Relaxed structures: P-3m1 Ag2F(10-10) on R-3c Al2O3(11-23)

5 cells of Ag2F(10-10) on 2 of Al2O3(11-23), with [2-423] along [1-100]; the film is strained by +0.2% and −4.7% in the plane and +4.0% along its normal. The learned potential PET-MAD placed the film on the substrate, for up to three pairs of terminations. DFT then relaxed up to 6 Å on each side of the interface, with the rest of the substrate held and the rest of the film rigid, and the same atoms of each slab alone.

The interface (50 Ag, 64 Al, 25 F and 96 O atoms), relaxed in r2SCAN+rVV10:
235
Lattice="2.2049 7.9246 0 -10.229 0 0 0 0 43.2" pbc="T T F"
Al -5.813 0.337 6.849
Al -0.699 0.337 6.849
O -7.489 0.616 6.858
O -2.375 0.616 6.858
O -6.798 3.357 7.018
O -1.683 3.357 7.018
O -6.132 5.739 7.043
O -1.018 5.739 7.043
O -4.039 3.881 7.129
O 1.076 3.881 7.129
Al -7.748 4.957 7.203
Al -2.634 4.957 7.203
Al -8.183 2.3 7.343
Al -3.068 2.3 7.343
O -3.515 6.601 7.275
O 1.599 6.601 7.275
O -9.819 1.463 7.356
O -4.705 1.463 7.356
Al -5.519 4.222 8.034
Al -0.405 4.222 8.034
Al -5.453 6.993 8.056
Al -0.339 6.993 8.056
O -7.453 4.918 9.027
O -2.339 4.918 9.027
Al -4.86 1.388 9.216
Al 0.255 1.388 9.216
O -8.221 2.165 9.185
O -3.106 2.165 9.185
O -6.737 7.645 9.164
O -1.623 7.645 9.164
O -6.328 0.231 9.289
O -1.214 0.231 9.289
O -4.831 5.72 9.331
O 0.283 5.72 9.331
Al -8.204 6.515 9.409
Al -3.09 6.515 9.409
O -5.661 3.009 9.503
O -0.547 3.009 9.503
Al -7.439 3.528 10.172
Al -2.324 3.528 10.172
Al -7.76 0.737 10.4
Al -2.645 0.737 10.4
O -9.59 1.24 11.065
O -4.476 1.24 11.065
O -8.905 4.016 11.223
O -3.791 4.016 11.223
Al -4.905 5.634 11.224
Al 0.209 5.634 11.224
O -8.23 6.443 11.223
O -3.115 6.443 11.223
O -7.023 2.07 11.457
O -1.909 2.07 11.457
Al -5.233 2.879 11.456
Al -0.119 2.879 11.456
O -6.348 4.497 11.457
O -1.233 4.497 11.457
O -5.673 7.27 11.626
O -0.558 7.27 11.626
Al -7.463 7.768 12.264
Al -2.348 7.768 12.264
Al -7.79 5.013 12.497
Al -2.676 5.013 12.497
O -4.466 5.512 13.134
O 0.649 5.512 13.134
O -5.995 0.361 13.304
O -0.881 0.361 13.304
Al -7.11 1.978 13.304
Al -1.996 1.978 13.304
O -5.32 2.788 13.304
O -0.206 2.788 13.304
O -8.553 0.841 13.538
O -3.438 0.841 13.538
O -7.023 6.339 13.538
O -1.909 6.339 13.538
Al -5.233 7.148 13.537
Al -0.119 7.148 13.537
O -7.878 3.615 13.707
O -2.763 3.615 13.707
Al -4.553 4.113 14.345
Al 0.561 4.113 14.345
Al -4.881 1.358 14.577
Al 0.234 1.358 14.577
O -6.671 1.856 15.215
O -1.556 1.856 15.215
O -5.995 4.63 15.384
O -0.881 4.63 15.384
Al -7.11 6.247 15.385
Al -1.996 6.247 15.385
O -5.32 7.057 15.384
O -0.206 7.057 15.384
O -9.228 2.683 15.618
O -4.114 2.683 15.618
Al -7.438 3.492 15.617
Al -2.323 3.492 15.617
O -8.553 5.11 15.618
O -3.438 5.11 15.618
O -7.878 7.884 15.787
O -2.763 7.884 15.787
Al -6.758 0.457 16.425
Al -1.643 0.457 16.425
Al -4.881 5.627 16.658
Al 0.234 5.627 16.658
O -6.671 6.125 17.296
O -1.556 6.125 17.296
O -8.2 0.974 17.465
O -3.086 0.974 17.465
Al -9.315 2.592 17.465
Al -4.201 2.592 17.465
O -7.525 3.401 17.465
O -2.411 3.401 17.465
O -5.638 1.455 17.7
O -0.529 1.458 17.702
O -4.094 6.941 17.677
O 1.007 6.957 17.705
Al -7.43 7.771 17.722
Al -2.312 7.772 17.721
O -4.961 4.222 17.868
O 0.156 4.229 17.857
Al -6.756 4.717 18.516
Al -1.665 4.734 18.508
Al -1.989 1.949 18.747
Al -7.084 1.969 18.758
O -8.877 2.472 19.41
O -3.752 2.455 19.425
Al -4.153 6.831 19.488
O -3.09 5.243 19.58
O -8.195 5.267 19.557
Al 0.923 6.905 19.551
O -7.525 7.712 19.594
O -2.408 7.666 19.584
O -1.21 3.296 19.733
Al 0.584 4.12 19.708
O -5.619 5.742 19.747
O -6.315 3.281 19.802
Al -4.555 4.076 19.775
O -0.513 5.742 19.762
O -7.136 0.528 19.877
O -2.045 0.588 19.973
Al -3.824 1.118 20.75
Al -9.033 1.186 20.755
Al -7 6.295 20.794
Al -1.886 6.279 20.871
Al -1.25 3.175 21.538
O 0.396 4.034 21.536
O 1.396 6.744 21.525
Al -6.759 0.456 21.642
O -4.668 4.027 21.574
O -3.716 6.73 21.61
O -5.313 1.483 21.741
O -0.235 1.583 21.766
Al -6.259 3.16 21.774
O -6.223 7.572 21.829
O -7.731 2.023 21.91
O -1.139 7.564 21.88
Al -1.641 0.414 21.977
O -2.61 2.061 22.004
O -7.14 4.867 22.012
O -2.012 4.798 22.078
Al 1.383 5.178 22.316
Al -3.706 5.138 22.434
Ag -9.062 2.748 23.637
F -6.112 3.154 23.651
F -1.519 0.125 23.754
Ag -4.548 0.351 23.793
Ag -6.166 7.288 23.958
F -4.222 5.32 24.053
Ag -2.563 2.316 24.205
Ag -7.37 4.872 24.461
Ag 0.03 5.202 24.666
F -1.852 6.305 25.097
F 0.375 1.436 25.305
Ag -5.094 2.499 25.582
Ag 1.895 7.193 25.728
Ag -7.583 1.131 25.831
Ag -2.897 4.345 25.867
Ag -0.557 3.104 26.538
Ag -5.792 6.313 26.51
Ag -3.089 7.826 26.523
Ag -2.898 1.538 26.776
Ag -8.443 4.681 26.862
F -6.032 4.05 27.309
F -8.557 2.46 27.645
F -3.675 5.747 27.597
F -1.048 7.237 27.644
F -0.839 0.829 27.672
Ag -6.369 1.826 28.334
Ag -1.433 5.017 28.333
Ag -8.918 0.22 28.412
Ag -3.986 3.443 28.44
Ag 0.999 6.602 28.549
Ag -1.601 2.426 29.337
Ag -6.833 5.527 29.283
Ag -4.08 0.812 29.372
Ag 0.861 3.959 29.406
Ag -4.359 7.182 29.363
F -1.95 0.15 30.251
F -9.693 1.735 30.251
F -7.206 3.32 30.251
F -4.719 4.905 30.251
F -2.232 6.489 30.251
Ag -7.626 1.053 31.133
Ag -5.139 2.638 31.133
Ag -2.652 4.223 31.133
Ag -0.165 5.807 31.133
Ag -7.908 7.392 31.133
Ag -2.771 1.573 32.016
Ag -0.285 3.158 32.016
Ag -8.027 4.743 32.016
Ag -5.54 6.327 32.016
Ag -3.053 7.912 32.016
F -0.785 1.119 33.165
F -8.527 2.704 33.165
F -6.04 4.288 33.165
F -3.554 5.873 33.165
F -1.067 7.458 33.165
Ag -8.804 0.312 33.668
Ag -6.317 1.897 33.668
Ag -3.83 3.482 33.668
Ag -1.343 5.067 33.668
Ag 1.143 6.652 33.668
Ag -4.087 1.026 35.005
Ag -1.6 2.611 35.005
Ag 0.886 4.196 35.005
Ag -6.856 5.78 35.005
Ag -4.369 7.365 35.005
Ag -0.054 0.006 36.028
Ag -7.796 1.591 36.028
Ag -5.309 3.176 36.028
Ag -2.822 4.761 36.028
Ag -0.336 6.346 36.028
F -2.219 0.688 36.328
F 0.268 2.273 36.328
F -7.474 3.858 36.328
F -4.987 5.443 36.328
F -2.501 7.028 36.328

The strained slab of P-3m1 Ag2F(10-10) alone (50 Ag and 25 F atoms), relaxed in r2SCAN+rVV10:
75
Lattice="2.2049 7.9246 0 -10.229 0 0 0 0 25.6" pbc="T T F"
F -9.491 1.178 6.744
F -7.003 2.761 6.741
F -4.52 4.352 6.745
F -2.033 5.935 6.741
F 0.456 7.52 6.739
Ag -3.921 0.295 7.032
Ag -1.434 1.88 7.032
Ag -9.174 3.461 7.032
Ag -6.693 5.047 7.032
Ag -4.204 6.637 7.033
Ag -7.615 0.868 8.093
Ag -5.127 2.453 8.09
Ag -2.641 4.038 8.088
Ag -0.153 5.621 8.082
Ag -7.897 7.207 8.088
Ag -2.885 1.54 9.367
Ag -0.399 3.127 9.365
Ag -8.142 4.711 9.367
Ag -5.655 6.294 9.366
Ag -3.166 7.88 9.367
F -0.965 7.093 9.947
F -0.685 0.757 9.951
F -8.428 2.343 9.955
F -5.941 3.926 9.952
F -3.455 5.511 9.952
Ag -8.895 0.251 11.029
Ag -6.408 1.836 11.03
Ag -3.922 3.421 11.03
Ag -1.435 5.007 11.03
Ag 1.052 6.592 11.03
Ag -4.052 0.792 11.915
Ag -1.565 2.377 11.915
Ag 0.921 3.962 11.915
Ag -6.821 5.547 11.915
Ag -4.334 7.132 11.915
F -1.914 0.15 12.832
F -9.656 1.735 12.832
F -7.169 3.32 12.832
F -4.682 4.905 12.832
F -2.196 6.489 12.832
Ag -7.589 1.053 13.713
Ag -5.102 2.638 13.713
Ag -2.615 4.223 13.713
Ag -0.129 5.807 13.713
Ag -7.871 7.392 13.713
Ag -2.735 1.573 14.597
Ag -0.248 3.158 14.597
Ag -7.99 4.743 14.597
Ag -5.504 6.327 14.597
Ag -3.017 7.912 14.597
F -0.748 1.119 15.746
F -8.491 2.704 15.746
F -6.004 4.288 15.746
F -3.517 5.873 15.746
F -1.03 7.458 15.746
Ag -8.767 0.312 16.249
Ag -6.28 1.897 16.249
Ag -3.794 3.482 16.249
Ag -1.307 5.067 16.249
Ag 1.18 6.652 16.249
Ag -4.051 1.026 17.586
Ag -1.564 2.611 17.586
Ag 0.923 4.196 17.586
Ag -6.819 5.78 17.586
Ag -4.333 7.365 17.586
Ag -0.017 0.006 18.608
Ag -7.759 1.591 18.608
Ag -5.272 3.176 18.608
Ag -2.786 4.761 18.608
Ag -0.299 6.346 18.608
F -2.182 0.688 18.909
F 0.305 2.273 18.909
F -7.438 3.858 18.909
F -4.951 5.443 18.909
F -2.464 7.028 18.909
